Relaxed structures: R-3m KHoS2(10-14) on Fd-3m Ge(110)

2 cells of KHoS2(10-14) on 3 of Ge(110), with [1-210] along [1-10]; the film is strained by +0.0% and −1.5% in the plane and +0.6% along its normal. The learned potential PET-MAD placed the film on the substrate, for up to three pairs of terminations. DFT then relaxed up to 6 Å on each side of the interface, with the rest of the substrate held and the rest of the film rigid, and the same atoms of each slab alone.

The interface (66 Ge, 6 H, 14 Ho, 14 K and 28 S atoms), relaxed in r2SCAN+rVV10:
128
Lattice="4.0008 0 0 0 16.974 0 0 0 56" pbc="T T F"
H 0.011 1.942 6.971
H 2.002 5.136 6.967
H 0.011 7.6 6.971
H 2.002 10.793 6.967
H 0.011 13.258 6.971
H 2.002 16.451 6.967
Ge 0.004 2.852 8.213
Ge 2.004 4.229 8.213
Ge 0.004 8.509 8.213
Ge 2.004 9.887 8.213
Ge 0.004 14.168 8.213
Ge 2.004 15.545 8.213
Ge 2.004 0.001 10.184
Ge 0.004 1.418 10.184
Ge 2.004 5.659 10.184
Ge 0.004 7.076 10.184
Ge 2.004 11.317 10.184
Ge 0.004 12.734 10.184
Ge 0.002 2.829 12.186
Ge 2.003 4.246 12.186
Ge 0.002 8.487 12.186
Ge 2.003 9.904 12.186
Ge 0.002 14.145 12.186
Ge 2.003 15.562 12.186
Ge 2 0 14.187
Ge 0 1.415 14.187
Ge 2 5.658 14.187
Ge 0 7.072 14.187
Ge 2 11.316 14.187
Ge 0 12.73 14.187
Ge 0 2.829 16.187
Ge 2 4.244 16.187
Ge 0 8.487 16.187
Ge 2 9.902 16.187
Ge 0 14.145 16.187
Ge 2 15.559 16.187
Ge 2 0 18.188
Ge 0 1.415 18.188
Ge 2 5.658 18.188
Ge 0 7.072 18.188
Ge 2 11.316 18.188
Ge 0 12.73 18.188
Ge 0 2.829 20.188
Ge 2 4.244 20.188
Ge 0 8.487 20.188
Ge 2 9.902 20.188
Ge 0 14.145 20.188
Ge 2 15.559 20.188
Ge 2 0 22.189
Ge 0 1.415 22.189
Ge 2 5.658 22.189
Ge 0 7.072 22.189
Ge 2 11.316 22.189
Ge 0 12.73 22.189
Ge 3.979 2.842 24.169
Ge 1.988 4.256 24.204
Ge 0.003 8.479 24.196
Ge 1.998 9.893 24.176
Ge 0 14.133 24.229
Ge 1.996 15.554 24.197
Ge 1.906 0.042 26.142
Ge 3.936 1.464 26.163
Ge 0.051 7.052 26.18
Ge 2.005 11.323 26.205
Ge 2.053 5.625 26.264
Ge 3.973 12.742 26.295
Ge 2.229 9.457 27.715
Ge 2.085 4.024 28.148
Ge 3.656 14.405 28.134
Ge 0.03 2.568 28.335
Ge 1.7 15.891 28.299
Ge 0.238 8.23 28.385
S 2.562 5.065 30.311
S 3.282 13.411 30.364
K 0.872 10.853 30.683
Ho 0.643 6.799 31.015
K 1.322 2.267 31.143
Ho 1.235 15.218 31.09
S 2.682 8.575 31.414
S 3.253 16.95 31.453
S 0.834 6.497 33.735
S 1.087 14.947 33.813
K 2.929 4.118 34.024
K 2.995 12.565 33.978
Ho 2.863 8.382 34.061
Ho 3.067 16.823 34.085
S 1.032 1.729 34.278
S 0.893 10.225 34.266
S 2.962 8.297 36.791
S 2.962 16.784 36.791
Ho 0.961 1.695 36.996
K 0.961 5.938 36.996
Ho 0.961 10.182 36.996
K 0.961 14.425 36.996
S 2.961 3.581 37.204
S 2.961 12.068 37.204
S 0.962 1.639 39.732
S 0.962 10.126 39.732
Ho 2.962 3.524 39.937
K 2.962 7.768 39.937
Ho 2.962 12.011 39.937
K 2.962 16.255 39.937
S 0.96 5.41 40.145
S 0.96 13.898 40.145
S 2.962 3.469 42.673
S 2.962 11.956 42.673
K 0.961 1.11 42.878
Ho 0.961 5.354 42.878
K 0.961 9.597 42.878
Ho 0.961 13.841 42.878
S 2.961 7.24 43.086
S 2.961 15.727 43.086
S 0.962 5.337 45.657
S 0.962 13.824 45.657
S 0.96 0.595 45.936
K 2.964 2.993 45.851
Ho 2.961 7.178 45.853
S 0.96 9.082 45.936
K 2.964 11.48 45.851
Ho 2.961 15.664 45.853
Ho 0.96 0.703 48.581
S 2.964 7.281 48.606
Ho 0.96 9.19 48.581
S 2.964 15.768 48.606
S 2.963 2.432 48.974
K 0.966 4.857 48.981
S 2.963 10.919 48.974
K 0.966 13.344 48.981

The strained slab of R-3m KHoS2(10-14) alone (14 Ho, 14 K and 28 S atoms), relaxed in r2SCAN+rVV10:
56
Lattice="4.0008 0 0 0 16.974 0 0 0 32" pbc="T T F"
K 0.938 2.248 6.973
S 2.937 4.7 6.991
K 0.939 10.734 6.978
S 2.939 13.187 6.99
Ho 0.937 6.416 7.402
S 2.937 8.304 7.37
Ho 0.938 14.904 7.401
S 2.938 16.792 7.369
S 0.936 6.514 10.013
S 0.938 15.002 10.013
K 2.937 4.101 10.109
Ho 2.937 8.405 10.11
K 2.938 12.588 10.107
Ho 2.938 16.893 10.11
S 0.937 1.743 10.301
S 0.936 10.23 10.301
S 2.937 8.333 12.856
S 2.937 16.82 12.856
Ho 0.935 1.731 13.061
K 0.936 5.974 13.061
Ho 0.935 10.218 13.061
K 0.936 14.461 13.061
S 2.935 3.617 13.269
S 2.935 12.104 13.269
S 0.936 1.675 15.797
S 0.936 10.162 15.797
Ho 2.936 3.56 16.002
K 2.936 7.804 16.002
Ho 2.936 12.047 16.002
K 2.936 16.291 16.002
S 0.934 5.447 16.21
S 0.934 13.934 16.21
S 2.937 3.505 18.738
S 2.937 11.992 18.738
K 0.936 1.146 18.943
Ho 0.935 5.39 18.943
K 0.936 9.633 18.943
Ho 0.935 13.877 18.943
S 2.935 7.276 19.151
S 2.935 15.763 19.151
S 0.936 5.373 21.722
S 0.936 13.861 21.722
K 2.938 3.029 21.916
Ho 2.936 7.214 21.918
K 2.938 11.516 21.916
Ho 2.936 15.701 21.918
S 0.935 0.631 22
S 0.935 9.118 22
Ho 0.934 0.739 24.646
Ho 0.934 9.226 24.646
S 2.938 7.317 24.671
S 2.938 15.804 24.671
S 2.937 2.468 25.039
K 0.94 4.893 25.046
S 2.937 10.955 25.039
K 0.94 13.38 25.046
